Relaxed point defects in CaNb2O4 (Pnma)

Each is one defect in a periodic cell, named by the atoms that it adds and removes. Nearby atoms may have rearranged, and its site needn't be the most stable one. Unless it was free, the lattice is the bulk crystal's, which may come from another functional.

One interstitial He atom (Ca8HeNb16O32, net moment 1.7 μB), relaxed in r2SCAN with the lattice free:
57
Lattice="-0.0265 -5.93 -0.0011 -9.9501 -0.0432 0.1241 0.1798 8.8928 -11.0251" pbc="T T T"
O -3.458 3.722 -10.472
O -3.441 6.677 -10.48
Nb -5.564 3.7 -10.056
O -0.867 3.742 -9.999
Nb -5.544 6.65 -10.047
O -0.85 6.686 -10.003
Nb -9.29 2.202 -9.876
Nb -9.282 5.165 -9.877
O -7.796 3.677 -9.253
O -7.777 6.645 -9.25
Ca -2.326 2.236 -9.136
Ca -2.362 5.227 -9.077
O -5.144 5.167 -8.552
O -5.108 2.218 -8.547
O -0.068 2.243 -7.932
O -0.073 5.216 -7.924
Ca -7.378 5.156 -7.364
Ca -7.416 2.175 -7.333
O -2.724 3.725 -7.27
O -2.809 0.802 -7.213
Nb -4.23 2.388 -6.713
Nb -4.293 5.008 -6.581
Nb -0.584 0.774 -6.487
Nb -0.546 3.726 -6.48
O -5.926 3.621 -6.383
O -5.691 0.732 -6.297
O -8.428 0.7 -5.904
O -8.441 3.683 -5.913
O -1.354 -0.728 -5.112
O -1.378 2.271 -5.095
O -4.182 2.191 -4.728
Nb -9.231 -0.767 -4.523
O -3.857 -0.654 -4.494
Nb -9.195 2.196 -4.507
Nb -5.508 -2.04 -4.345
Nb -5.576 0.575 -4.26
O -7.017 2.172 -3.784
O -7.095 -0.766 -3.75
Ca -2.221 0.745 -3.655
Ca -2.289 -2.157 -3.601
O -9.724 -2.246 -3.066
O -9.718 0.719 -3.06
He -3.493 2.195 -2.858
O -4.87 -2.179 -2.309
O -4.932 0.709 -2.318
Ca -7.419 -2.258 -1.897
Ca -7.448 0.728 -1.851
O -1.956 -0.707 -1.685
O -1.856 -3.669 -1.627
Nb -0.466 -2.197 -1.057
Nb -0.46 0.769 -1.055
O -8.934 -3.721 -0.983
O -8.92 -0.77 -0.993
Nb -4.423 -3.692 -0.775
Nb -4.368 -0.732 -0.813
O -6.475 -3.713 -0.388
O -6.441 -0.757 -0.398
